Relaxed structures: Pnnm CaBr2(110) on P2/c InNbO4(110)

3 cells of CaBr2(110) on 3 of InNbO4(110), with [1-10] along [1-1-1]; the film is strained by −1.4% and −4.7% in the plane and +0.8% along its normal. The learned potential PET-MAD placed the film on the substrate, for up to three pairs of terminations. DFT then relaxed up to 6 Å on each side of the interface, with the rest of the substrate held and the rest of the film rigid, and the same atoms of each slab alone.

The interface (48 Br, 24 Ca, 30 In, 30 Nb and 120 O atoms), relaxed in r2SCAN+rVV10:
252
Lattice="-5.2329 7.5468 0 -10.2059 -7.5468 0 0 0 51.2" pbc="T T F"
O -8.924 -6.498 6.889
O -8.449 -2.991 6.947
O -9.011 1.048 6.889
O -3.864 1.048 6.889
O -8.536 4.556 6.947
O -3.389 4.556 6.947
In -13.812 -0.965 7.519
In -8.666 -0.965 7.519
In -3.52 -0.965 7.519
Nb -8.934 -4.73 7.599
Nb -9.021 2.817 7.599
Nb -3.875 2.817 7.599
O -10.65 -4.356 8.002
O -10.737 3.191 8.002
O -5.591 3.191 8.002
O -11.954 -0.335 8.143
O -6.808 -0.335 8.143
O -1.662 -0.335 8.143
O -8.06 -4.996 9.231
O -8.146 2.551 9.231
O -3 2.551 9.231
O -9.681 -1.309 9.321
O -4.534 -1.309 9.321
O -4.621 6.237 9.321
In -11.372 -4.126 9.939
In -6.225 -4.127 9.939
Nb -11.351 -0.36 9.864
Nb -6.204 -0.36 9.864
Nb -1.058 -0.36 9.864
In -6.312 3.42 9.939
O -10.535 -6.18 10.121
O -12.3 -2.262 10.146
O -7.154 -2.261 10.146
O -10.622 1.367 10.121
O -5.476 1.367 10.121
O -7.24 5.285 10.146
O -12.998 0.002 10.935
O -7.852 0.002 10.935
O -2.705 0.002 10.935
O -9.578 -3.614 11.002
O -9.665 3.933 11.002
O -4.519 3.933 11.002
In -8.777 -5.726 11.227
Nb -13.932 -1.915 11.213
Nb -8.786 -1.915 11.213
Nb -3.639 -1.915 11.213
In -8.863 1.82 11.227
In -3.717 1.82 11.227
O -10.403 -0.932 11.731
O -5.257 -0.932 11.731
O -5.344 6.615 11.731
O -12.16 -4.7 11.895
O -7.014 -4.7 11.895
O -7.101 2.847 11.895
O -13.179 -2.026 12.934
O -8.033 -2.026 12.934
O -2.886 -2.026 12.934
O -9.743 -5.793 13.088
O -9.83 1.754 13.088
O -4.684 1.754 13.088
Nb -11.363 -4.78 13.603
In -11.406 -0.991 13.59
In -6.26 -0.991 13.59
Nb -11.449 2.767 13.603
Nb -6.303 2.767 13.603
In -6.346 6.555 13.59
O -10.606 -3.069 13.809
O -5.46 -3.069 13.809
O -12.403 0.854 13.842
O -7.257 0.854 13.842
O -2.11 0.854 13.842
O -5.546 4.478 13.809
O -7.836 -4.449 14.69
O -14.779 -0.526 14.723
O -9.633 -0.526 14.723
O -4.486 -0.526 14.723
O -7.922 3.097 14.69
O -2.776 3.097 14.69
Nb -8.789 -6.362 14.929
In -8.833 -2.604 14.942
In -3.686 -2.604 14.942
Nb -8.876 1.184 14.929
Nb -3.73 1.184 14.929
In -3.773 4.943 14.942
O -10.409 -5.349 15.444
O -10.495 2.197 15.444
O -5.349 2.197 15.444
O -12.206 -1.569 15.598
O -7.06 -1.569 15.598
O -7.146 5.977 15.598
O -13.266 1.089 16.65
O -8.119 1.089 16.65
O -2.973 1.089 16.65
O -9.83 -2.678 16.803
O -4.684 -2.678 16.803
O -4.77 4.869 16.803
In -11.406 -5.423 17.305
Nb -11.449 -1.665 17.318
Nb -6.303 -1.665 17.318
In -11.493 2.123 17.305
In -6.346 2.123 17.305
Nb -6.39 5.882 17.318
O -10.693 0.046 17.524
O -5.546 0.046 17.524
O -0.4 0.046 17.524
O -12.403 -3.578 17.558
O -7.257 -3.578 17.558
O -7.343 3.969 17.558
O -9.633 -4.958 18.439
O -13.069 -1.335 18.405
O -7.922 -1.335 18.405
O -2.776 -1.335 18.405
O -9.719 2.588 18.439
O -4.573 2.588 18.439
Nb -8.876 -3.248 18.645
Nb -8.963 4.299 18.645
Nb -3.816 4.299 18.645
In -14.066 0.511 18.657
In -8.919 0.511 18.657
In -3.773 0.511 18.657
O -10.495 -2.235 19.16
O -5.349 -2.235 19.16
O -5.436 5.312 19.16
O -12.293 1.545 19.313
O -7.146 1.545 19.313
O -2 1.545 19.313
O -8.152 -3.324 20.378
O -8.19 4.213 20.375
O -3.065 4.212 20.36
O -9.836 -7.132 20.496
O -9.91 0.444 20.525
O -4.783 0.448 20.528
In -11.459 -2.327 21.002
In -6.365 -2.289 21.009
Nb -6.424 1.409 21.043
Nb -1.243 1.405 21.028
Nb -11.506 1.45 21.02
In -6.418 5.198 21.025
O -10.707 -4.42 21.236
O -12.466 -0.478 21.194
O -10.793 3.178 21.222
O -7.362 -0.456 21.288
O -2.17 -0.506 21.305
O -5.642 3.128 21.28
O -7.927 -5.787 22.077
O -4.585 -1.851 22.142
O -8.034 1.795 22.114
O -2.864 1.763 22.118
O -4.757 5.701 22.23
O -9.804 -1.831 22.292
Nb -14.011 -0.181 22.322
In -9.013 3.642 22.343
In -3.839 3.627 22.341
In -8.95 -3.974 22.377
Nb -3.824 -0.132 22.392
Nb -8.965 -0.11 22.473
O -10.446 -6.703 22.871
O -12.371 -2.773 22.937
O -10.608 0.874 22.921
O -7.229 -2.829 22.979
O -5.451 0.796 22.981
O -7.209 4.425 23.239
O -3.036 -0.304 24.041
O -13.367 -0.247 24.027
O -8.164 -0.136 24.094
O -10.025 3.663 24.149
O -9.958 -3.902 24.193
O -4.707 3.472 24.239
In -1.042 -0.141 24.438
Nb -11.309 -2.717 24.512
Nb -6.434 -3.293 24.592
In -11.654 0.731 24.801
Nb -6.322 3.993 24.814
O -7.211 -4.958 24.909
In -6.291 0.383 24.878
O -10.755 -1.07 25.337
O -6.079 -1.614 25.539
O -6.883 2.312 25.591
O -5.987 5.743 25.57
O -12.331 -3.445 25.779
Br -10.875 -6.136 26.466
Br -8.577 4.741 26.641
Br -8.353 -3.103 26.809
Br -4.378 0.716 26.925
Br -10.294 1.799 27.075
Br -13.169 -0.374 27.495
Ca -2.796 3.127 27.557
Ca -10.326 -1.006 27.709
Ca -5.791 -2.007 27.895
Ca -1.484 -1.063 27.892
Ca -7.531 2.37 27.866
Br -5.313 4.083 28.119
Ca -8.736 -5.39 28.552
Br -7.698 -0.226 28.767
Br -10.902 -3.429 29.073
Br -3.739 -1.47 29.903
Br -6.852 -3.95 30.021
Br -0.557 0.657 29.993
Br -10.54 0.126 30.842
Br -7.157 2.72 30.871
Br -3.639 5.161 31.005
Br -10.463 -3.59 32.486
Br -7.061 -1.075 32.486
Br -3.659 1.441 32.486
Ca -7.69 -3.809 32.848
Ca -12.009 -1.295 32.849
Ca -4.288 -1.293 32.848
Ca -8.607 1.22 32.849
Ca -0.886 1.222 32.848
Ca -5.205 3.736 32.849
Br -13.554 1.002 33.207
Br -10.152 3.517 33.207
Br -6.75 6.033 33.207
Br -10.172 -0.207 34.782
Br -6.77 2.309 34.782
Br -3.368 4.825 34.782
Br -7.943 -3.474 35.717
Br -4.541 -0.958 35.717
Br -1.139 1.557 35.717
Br -13.196 0.351 37.289
Br -9.794 2.867 37.289
Br -6.392 5.382 37.289
Ca -9.509 -4.901 37.652
Ca -6.107 -2.385 37.652
Ca -10.423 0.133 37.651
Ca -2.705 0.131 37.652
Ca -7.021 2.648 37.651
Ca -3.619 5.164 37.651
Br -11.054 -2.604 38.01
Br -7.652 -0.088 38.01
Br -4.25 2.428 38.01
Br -7.56 -3.981 39.535
Br -4.158 -1.465 39.535
Br -0.756 1.051 39.535
Br -10.785 0.551 40.536
Br -7.383 3.066 40.536
Br -3.981 5.582 40.536
Br -10.652 -3.362 41.767
Br -7.25 -0.846 41.767
Br -3.848 1.669 41.767
Ca -7.897 -3.551 42.307
Ca -4.495 -1.036 42.307
Ca -1.093 1.48 42.307
Ca -12.24 -1.038 42.542
Ca -8.838 1.477 42.542
Ca -5.436 3.993 42.542
Br -8.616 -6.165 43.297
Br -5.214 -3.65 43.297
Br -1.812 -1.134 43.297
Br -10.19 -0.257 44.283
Br -6.788 2.259 44.283
Br -3.386 4.775 44.283

The strained slab of Pnnm CaBr2(110) alone (48 Br and 24 Ca atoms), relaxed in r2SCAN+rVV10:
72
Lattice="-5.2329 7.5468 0 -10.2059 -7.5468 0 0 0 32" pbc="T T F"
Br -7.932 -3.528 6.945
Br -4.407 -1.001 6.935
Br -1.571 2.242 7.282
Br -9.588 2.562 7.933
Br -13.037 -0.159 8.124
Br -5.939 5.063 8.109
Ca -5.943 -2.581 8.685
Ca -9.293 -5.121 8.783
Ca -2.513 -0.117 8.775
Ca -3.14 4.475 8.877
Ca -10.339 -0.002 9.007
Ca -6.949 2.542 9.013
Br -7.53 -0.236 9.347
Br -10.66 -2.717 9.68
Br -4.287 1.994 9.678
Br -10.77 -6.719 10.743
Br -7.292 -4.247 10.722
Br -3.961 -1.764 10.716
Br -3.697 5.21 11.682
Br -10.577 0.328 11.786
Br -7.214 2.822 11.793
Br -10.467 -3.628 13.268
Br -7.065 -1.113 13.268
Br -3.663 1.403 13.268
Ca -7.694 -3.847 13.63
Ca -12.013 -1.333 13.632
Ca -4.292 -1.331 13.63
Ca -8.611 1.182 13.632
Ca -0.89 1.184 13.63
Ca -5.209 3.698 13.632
Br -13.558 0.964 13.989
Br -10.156 3.479 13.989
Br -6.754 5.995 13.989
Br -10.176 -0.245 15.565
Br -6.774 2.271 15.565
Br -3.372 4.787 15.565
Br -7.947 -3.512 16.499
Br -4.545 -0.996 16.499
Br -1.143 1.52 16.499
Br -13.2 0.313 18.072
Br -9.798 2.829 18.072
Br -6.396 5.345 18.072
Ca -9.513 -4.939 18.435
Ca -6.111 -2.423 18.435
Ca -10.427 0.095 18.434
Ca -2.709 0.093 18.435
Ca -7.025 2.61 18.434
Ca -3.623 5.126 18.434
Br -11.058 -2.642 18.792
Br -7.656 -0.126 18.792
Br -4.254 2.39 18.792
Br -7.563 -4.018 20.318
Br -4.161 -1.503 20.318
Br -0.76 1.013 20.318
Br -10.789 0.513 21.319
Br -7.387 3.028 21.319
Br -3.985 5.544 21.319
Br -10.656 -3.4 22.55
Br -7.254 -0.884 22.55
Br -3.852 1.631 22.55
Ca -7.901 -3.589 23.09
Ca -4.499 -1.074 23.09
Ca -1.097 1.442 23.09
Ca -12.244 -1.076 23.325
Ca -8.842 1.44 23.325
Ca -5.44 3.955 23.325
Br -8.62 -6.203 24.079
Br -5.218 -3.688 24.079
Br -1.816 -1.172 24.079
Br -10.194 -0.295 25.065
Br -6.792 2.221 25.065
Br -3.39 4.737 25.065
